Relaxed crystal structures

Cs2KBiCl6 (R-3), relaxed in r2SCAN+rVV10:
{"group": "R-3", "cell": {"a": 8.072, "c": 18.404}, "sites": [["Cs", "6c", 0, 0, 0.2488], ["K", "3b", 0, 0, 0.5], ["Bi", "3a", 0, 0, 0], ["Cl", "18f", 0.2226, 0.3084, 0.0834]]}

Cs2TlBiCl6 (R-3), relaxed in r2SCAN+rVV10:
{"group": "R-3", "cell": {"a": 8.195, "c": 18.174}, "sites": [["Cs", "6c", 0, 0, 0.2507], ["Tl", "3b", 0, 0, 0.5], ["Bi", "3a", 0, 0, 0], ["Cl", "18f", 0.2261, 0.3018, 0.0843]]}

KTl2BiCl6 (R-3), relaxed in r2SCAN+rVV10:
{"group": "R-3", "cell": {"a": 8.003, "c": 17.679}, "sites": [["Tl", "6c", 0, 0, 0.2296], ["K", "3b", 0, 0, 0.5], ["Bi", "3a", 0, 0, 0], ["Cl", "18f", 0.2497, 0.2916, 0.0904]]}

Ba2BiBrCl6 (Immm), relaxed in r2SCAN+rVV10:
{"group": "Immm", "cell": {"a": 4.764, "b": 14.891, "c": 7.915}, "sites": [["Bi", "2a", 0, 0, 0], ["Ba", "4g", 0, 0.3462, 0], ["Br", "2c", 0.5, 0.5, 0], ["Cl", "4j", 0.5, 0, 0.1979], ["Cl", "8l", 0, 0.1654, 0.2077]]}

Pb2BiBrCl6 (Immm), relaxed in r2SCAN+rVV10:
{"group": "Immm", "cell": {"a": 4.755, "b": 14.162, "c": 7.743}, "sites": [["Bi", "2a", 0, 0, 0], ["Pb", "4g", 0, 0.345, 0], ["Br", "2c", 0.5, 0.5, 0], ["Cl", "4j", 0.5, 0, 0.2018], ["Cl", "8l", 0, 0.1713, 0.2101]]}

Ba2BiBrCl6 (Imm2), relaxed in r2SCAN+rVV10:
{"group": "Imm2", "cell": {"a": 4.749, "b": 15.236, "c": 7.926}, "sites": [["Bi", "2a", 0, 0, 0], ["Ba", "4d", 0, 0.347, 0.9618], ["Cl", "2a", 0, 0, 0.4624], ["Cl", "2b", 0.5, 0, 0.1866], ["Br", "2b", 0.5, 0, 0.7759], ["Cl", "4d", 0, 0.1583, 0.155], ["Cl", "4d", 0, 0.1808, 0.7215]]}

Cs2RbBiCl6 (R-3), relaxed in r2SCAN+rVV10:
{"group": "R-3", "cell": {"a": 8.282, "c": 18.324}, "sites": [["Cs", "6c", 0, 0, 0.2456], ["Rb", "3b", 0, 0, 0.5], ["Bi", "3a", 0, 0, 0], ["Cl", "18f", 0.2305, 0.295, 0.0843]]}
